Relaxed point defects in Fe2Co3 (I4/mmm)

Each is one defect in a periodic cell, named by the atoms that it adds and removes. Nearby atoms may have rearranged, and its site needn't be the most stable one. Unless it was free, the lattice is the bulk crystal's, which may come from another functional.

One interstitial H atom (Co27Fe18H, net moment 102.6 μB), relaxed in r2SCAN with the lattice free:
46
Lattice="-8.5027 0 0 4.2513 4.2513 7.098 17.0054 17.0053 14.1961" pbc="T T T"
Fe -4.258 1.432 1.427
Fe -1.431 1.437 1.423
Fe 1.418 1.437 1.423
Co -2.844 2.847 2.828
Co -0.007 2.847 2.826
Co 2.831 2.847 2.828
Co -1.43 4.259 4.27
Co 1.417 4.259 4.27
Co 4.245 4.261 4.269
Fe -0.007 5.667 5.673
Fe 2.835 5.674 5.674
Fe 5.654 5.674 5.674
Co -1.422 4.263 7.097
Co 1.409 4.263 7.097
Co 4.245 4.261 7.101
Co 1.408 7.098 7.094
Co 4.245 7.098 7.097
Co 7.082 7.098 7.094
Fe 2.82 8.507 8.521
Fe 5.669 8.507 8.521
Fe 8.496 8.513 8.525
Co 4.245 9.869 9.887
Co 7.084 9.926 9.925
Co 9.908 9.926 9.925
H 4.245 11.349 10.646
Co 5.725 11.349 11.406
Co 8.496 11.349 11.369
Co 11.267 11.349 11.406
Fe 7.087 12.774 12.772
Fe 9.905 12.774 12.772
Fe 12.747 12.78 12.771
Co 8.496 14.186 14.199
Co 11.332 14.185 14.195
Co 14.163 14.185 14.195
Fe 9.927 15.601 15.62
Fe 12.747 15.601 15.63
Fe 15.568 15.601 15.62
Co 11.336 17.024 17.023
Co 14.159 17.024 17.023
Co 16.999 17.081 16.985
Co 12.747 18.438 18.465
Co 15.576 18.44 18.466
Co 18.422 18.44 18.466
Fe 14.162 19.852 19.865
Fe 16.999 19.852 19.859
Fe 19.836 19.852 19.865

One interstitial F atom (Co39FFe26, net moment 147.1 μB), relaxed in r2SCAN with the lattice free:
66
Lattice="-7.1075 -1.4216 7.128 1.4215 -7.1077 -7.128 1.4215 -7.1077 7.128" pbc="T T T"
F 0.001 -7.118 -3.58
Co 0.003 -8.832 -2.731
Co 0 -5.405 -2.731
Fe -1.453 -10.004 -1.417
Fe 1.456 -10.009 -1.415
Fe -1.443 -7.117 -1.409
Fe -1.453 -4.228 -1.415
Co 0.005 -11.394 -0.006
Co -2.831 -8.537 -0.022
Co 0.001 -8.547 -0.003
Co -2.829 -5.682 -0.02
Co 0.001 -5.69 -0.003
Co -0.002 -2.843 -0.006
Fe 1.424 -12.782 1.381
Fe -4.221 -9.994 1.389
Fe -1.419 -9.954 1.422
Fe 1.422 -9.964 1.434
Fe -4.216 -7.085 1.387
Fe -1.408 -7.112 1.427
Fe 1.411 -7.124 1.427
Fe -1.419 -4.273 1.434
Fe -1.422 -1.455 1.381
Co -0.292 -14.228 2.702
Co -5.391 -8.538 2.702
Co -2.842 -11.383 2.83
Co -0.014 -11.37 2.814
Co -2.809 -8.535 2.816
Co -0.001 -8.541 2.826
Co -5.671 -5.685 2.811
Co -2.834 -5.687 2.823
Co 0.004 -5.696 2.826
Co -2.855 -2.866 2.811
Co 0.017 -2.867 2.814
Co -4.254 -12.812 4.277
Co -1.431 -12.791 4.288
Co -4.252 -9.975 4.288
Co -1.43 -9.954 4.277
Co 1.418 -9.93 4.284
Co -4.25 -7.102 4.286
Co -1.421 -7.116 4.274
Co 1.424 -7.121 4.274
Co -4.263 -4.275 4.27
Co -1.415 -4.307 4.284
Co -4.276 -1.449 4.286
Fe -2.839 -14.227 5.666
Fe -2.842 -11.383 5.685
Fe -5.662 -8.541 5.719
Fe -2.844 -8.539 5.666
Fe -0.004 -8.528 5.673
Fe -5.652 -5.655 5.711
Fe -2.834 -5.698 5.677
Fe 0.007 -5.709 5.673
Fe -5.692 -2.853 5.677
Co -4.249 -12.817 7.12
Co -4.276 -9.976 7.108
Co -1.435 -9.949 7.12
Co -4.274 -7.122 7.106
Co -1.427 -7.119 7.102
Co -4.263 -4.275 7.114
Fe -2.842 -11.383 8.543
Fe -2.889 -8.573 8.515
Fe -2.884 -5.665 8.517
Fe -5.686 -5.705 8.55
Co -4.296 -7.123 9.944
Co -4.271 -9.972 9.951
Co -5.678 -8.54 14.23

One interstitial B atom (BCo39Fe26, net moment 145.1 μB), relaxed in r2SCAN with the lattice free:
66
Lattice="-7.1543 -1.4137 7.0785 1.4288 -7.0579 -7.0785 1.4288 -7.0579 7.0785" pbc="T T T"
B 1.424 -8.461 -2.991
Co -0.363 -8.465 -2.788
Co -0.026 -5.644 -2.827
Fe 1.423 -9.877 -1.453
Fe 1.425 -7.044 -1.453
Fe -1.504 -9.91 -1.403
Fe -1.495 -7.017 -1.4
Fe -1.425 -4.226 -1.431
Co 2.852 -14.103 -0.002
Co -0.008 -11.277 -0.021
Co -2.885 -8.463 0.003
Co -0.021 -8.461 -0.022
Co -2.868 -5.638 0.017
Co -0.001 -5.642 -0.014
Co -0.004 -2.818 -0.002
Fe 1.413 -12.683 1.413
Fe -4.284 -9.875 1.424
Fe -1.426 -9.872 1.413
Fe 1.424 -9.867 1.41
Fe 1.424 -7.054 1.41
Fe -4.289 -7.043 1.421
Fe -1.419 -7.042 1.419
Fe -1.446 -4.234 1.421
Fe -1.452 -1.402 1.424
Co -0.044 -14.09 2.788
Co -2.834 -11.303 2.788
Co -0.006 -11.285 2.8
Co 0.002 -8.458 2.803
Co -5.731 -8.436 2.767
Co -2.827 -8.441 2.792
Co -5.736 -5.647 2.805
Co -2.868 -5.638 2.809
Co 0.001 -5.63 2.805
Co -2.909 -2.836 2.792
Co -0.004 -2.841 2.767
Co -1.439 -12.696 4.248
Co 1.431 -9.877 4.248
Co -1.419 -7.036 4.249
Co 1.417 -7.044 4.248
Co -4.317 -4.24 4.249
Co -4.281 -12.691 4.252
Co -3.944 -9.87 4.29
Co -1.369 -9.871 4.259
Co -4.279 -7.055 4.252
Co -1.456 -4.222 4.252
Co -4.367 -1.406 4.259
Fe -2.882 -14.109 5.647
Fe 0.009 -8.456 5.647
Fe -5.734 -5.647 5.634
Fe -2.868 -5.638 5.635
Fe -0.002 -5.63 5.634
Fe -5.745 -2.821 5.647
Fe -2.812 -11.318 5.679
Fe -2.803 -8.425 5.675
Co -4.306 -12.692 7.065
Co -4.286 -9.874 7.057
Co -1.422 -9.872 7.081
Co -4.299 -7.058 7.057
Co -1.419 -7.035 7.076
Co -4.317 -4.242 7.076
Fe -2.887 -11.292 8.498
Fe -2.881 -8.463 8.491
Fe -5.719 -5.652 8.492
Fe -2.868 -5.638 8.477
Co -4.308 -9.877 9.882
Co -4.3 -7.05 9.879

One interstitial N atom (Co39Fe26N, net moment 146 μB), relaxed in r2SCAN with the lattice free:
66
Lattice="-7.1461 -1.4141 7.0765 1.4279 -7.0639 -7.0765 1.4279 -7.0639 7.0765" pbc="T T T"
Co 1.42 -7.061 -4.27
Co 0 -8.469 -2.834
Co -0.007 -5.643 -2.82
Fe -1.417 -9.879 -1.437
Fe 1.417 -9.888 -1.437
Fe 1.424 -7.058 -1.441
Fe -1.422 -7.048 -1.428
Fe -1.427 -4.211 -1.41
Co 0.004 -11.3 -0.003
Co -5.693 -8.466 -0.003
Co -2.839 -8.458 -0.003
Co -0.005 -8.467 -0.003
Co -2.882 -5.651 -0.003
Co 0.027 -5.649 -0.003
N -1.428 -2.82 -0.003
Co 0.346 -2.816 -0.003
Fe 1.422 -12.719 1.422
Fe -4.234 -9.858 1.449
Fe -1.417 -9.879 1.43
Fe 1.417 -9.888 1.43
Fe -4.287 -7.059 1.426
Fe 1.424 -7.058 1.434
Fe -1.422 -7.048 1.422
Fe -1.427 -4.211 1.404
Fe -1.429 -1.428 1.404
Co 0.006 -14.124 2.813
Co -2.845 -11.298 2.828
Co -0.001 -11.298 2.828
Co -2.842 -8.457 2.82
Co 0 -8.469 2.828
Co -5.733 -5.66 2.82
Co -2.849 -5.642 2.806
Co -0.007 -5.643 2.813
Co -2.877 -2.819 2.82
Co 0.02 -2.82 2.82
Co -4.305 -12.724 4.25
Co -4.302 -9.883 4.242
Co -1.449 -9.883 4.25
Co 1.448 -9.884 4.25
Co -4.287 -7.059 4.225
Co -4.273 -4.234 4.242
Co -1.429 -4.234 4.242
Co -4.27 -1.393 4.25
Co -1.421 -12.706 4.264
Co -1.422 -7.06 4.257
Co 1.42 -7.061 4.264
Fe -2.859 -14.122 5.644
Fe -2.912 -11.323 5.621
Fe -2.906 -8.449 5.618
Fe -5.668 -5.668 5.618
Fe -0.006 -5.655 5.648
Fe -2.853 -5.645 5.636
Fe -5.662 -2.794 5.621
Fe -0.001 -8.492 5.666
Co -4.308 -12.724 7.073
Co -4.355 -9.887 7.073
Co -1.774 -9.887 7.073
Co -4.287 -7.059 7.073
Co -1.455 -7.054 7.073
Co -4.219 -4.23 7.073
Fe -2.912 -11.323 8.526
Fe -2.906 -8.449 8.529
Fe -5.668 -5.668 8.529
Fe -2.853 -5.645 8.511
Co -4.302 -9.883 9.905
Co -4.287 -7.059 9.921

One interstitial O atom (Co39Fe26O, net moment 147 μB), relaxed in r2SCAN with the lattice free:
66
Lattice="-7.1527 -1.4139 7.0858 1.4309 -7.0711 -7.0858 1.4309 -7.0711 7.0858" pbc="T T T"
Co 1.427 -7.064 -4.272
Co 0.003 -8.478 -2.834
Co -0.003 -5.651 -2.826
Fe -1.415 -9.888 -1.437
Fe 1.419 -9.898 -1.437
Fe -1.422 -7.057 -1.429
Fe 1.427 -7.066 -1.443
Fe -1.428 -4.248 -1.446
Co 0.006 -11.31 -0.003
Co -5.695 -8.47 -0.003
Co -2.838 -8.465 -0.003
Co -0.002 -8.476 -0.003
Co -2.885 -5.659 -0.003
Co 0.029 -5.658 -0.003
O -1.429 -2.822 -0.003
Co 0.38 -2.82 -0.003
Fe 1.426 -12.729 1.422
Fe -1.415 -9.888 1.43
Fe 1.419 -9.898 1.43
Fe -4.29 -7.064 1.428
Fe -1.422 -7.057 1.422
Fe 1.427 -7.066 1.437
Fe -1.428 -4.248 1.44
Fe -1.43 -1.396 1.44
Fe -4.233 -9.866 1.451
Co 0.007 -14.135 2.819
Co -2.846 -11.309 2.833
Co 0.001 -11.308 2.827
Co -2.842 -8.463 2.824
Co 0.003 -8.478 2.827
Co -5.738 -5.666 2.824
Co -2.854 -5.651 2.813
Co -0.003 -5.651 2.819
Co -2.88 -2.821 2.828
Co 0.022 -2.823 2.828
Co -4.303 -9.891 4.246
Co -4.29 -7.064 4.231
Co -4.276 -4.238 4.246
Co -4.307 -12.737 4.256
Co -1.424 -12.722 4.266
Co -1.449 -9.892 4.251
Co 1.452 -9.894 4.251
Co -1.424 -7.064 4.26
Co 1.427 -7.064 4.266
Co -1.43 -4.237 4.252
Co -4.272 -1.392 4.256
Fe -2.916 -11.334 5.628
Fe -2.91 -8.457 5.625
Fe 0.001 -8.467 5.64
Fe -5.67 -5.672 5.625
Fe -2.854 -5.649 5.643
Fe -5.664 -2.795 5.628
Fe -2.859 -14.136 5.651
Fe -0.005 -5.658 5.657
Co -4.311 -12.735 7.083
Co -4.368 -9.896 7.083
Co -1.808 -9.895 7.083
Co -4.29 -7.064 7.083
Co -1.456 -7.057 7.083
Co -4.212 -4.233 7.083
Fe -2.916 -11.334 8.537
Fe -2.91 -8.457 8.541
Fe -5.67 -5.672 8.541
Fe -2.854 -5.649 8.522
Co -4.303 -9.891 9.919
Co -4.29 -7.064 9.934

One interstitial He atom (Co39Fe26He, net moment 146.6 μB), relaxed in r2SCAN with the lattice free:
66
Lattice="7.0821 1.4164 -7.1213 7.0821 1.4164 7.1213 1.4164 -7.0821 7.1213" pbc="T T T"
He 7.082 0 -3.561
Co 5.486 0.001 -2.733
Co 8.678 -0.001 -2.733
Fe 4.222 -1.435 -1.411
Fe 7.081 -1.429 -1.403
Fe 9.94 -1.436 -1.413
Fe 9.942 1.435 -1.411
Co 5.656 -2.827 0
Co 8.497 -2.826 -0.003
Co 2.826 -0.001 0.003
Co 5.66 -0.001 0.013
Co 8.505 0.001 0.013
Co 11.338 0.001 0.003
Fe 7.063 -4.222 1.411
Fe 9.935 -4.224 1.413
Fe 1.429 -1.418 1.403
Fe 4.247 -1.418 1.446
Fe 7.08 -1.41 1.443
Fe 9.912 -1.414 1.44
Fe 7.084 1.41 1.443
Fe 9.917 1.418 1.446
Fe 12.735 1.418 1.403
Co 8.5 -5.486 2.733
Co 14.163 -0.18 2.733
Co 5.671 -5.662 2.827
Co 2.827 -2.837 2.827
Co 5.66 -2.831 2.837
Co 8.497 -2.823 2.828
Co 11.331 -2.833 2.84
Co 2.829 0.003 2.827
Co 5.661 0.001 2.838
Co 8.503 -0.001 2.838
Co 11.335 -0.003 2.827
Co 7.079 -4.253 4.294
Co 9.919 -4.255 4.295
Co 1.419 -4.245 4.294
Co 4.249 -4.249 4.282
Co 12.75 -4.244 4.284
Co 4.26 -1.415 4.294
Co 7.081 -1.421 4.283
Co 9.913 -1.422 4.284
Co 12.744 -1.411 4.295
Co 9.905 1.415 4.294
Fe 2.831 -5.668 5.681
Fe 8.5 -5.653 5.718
Fe 5.641 -5.646 5.709
Fe 5.668 -2.83 5.681
Fe 8.5 -2.835 5.675
Fe 11.331 -2.833 5.686
Fe 14.163 -2.831 5.675
Fe 5.673 0.002 5.678
Fe 8.492 -0.002 5.678
Co 7.083 -4.256 7.118
Co 9.925 -4.255 7.121
Co 4.249 -4.249 7.121
Co 12.754 -4.239 7.122
Co 7.083 -1.422 7.108
Co 9.909 -1.426 7.122
Fe 5.646 -2.858 8.534
Fe 8.517 -2.86 8.533
Fe 5.668 -5.668 8.561
Fe 11.331 -2.833 8.557
Co 7.084 -4.26 9.949
Co 9.921 -4.251 9.959
Co 8.499 -5.661 11.404
Co 8.498 -5.66 14.229
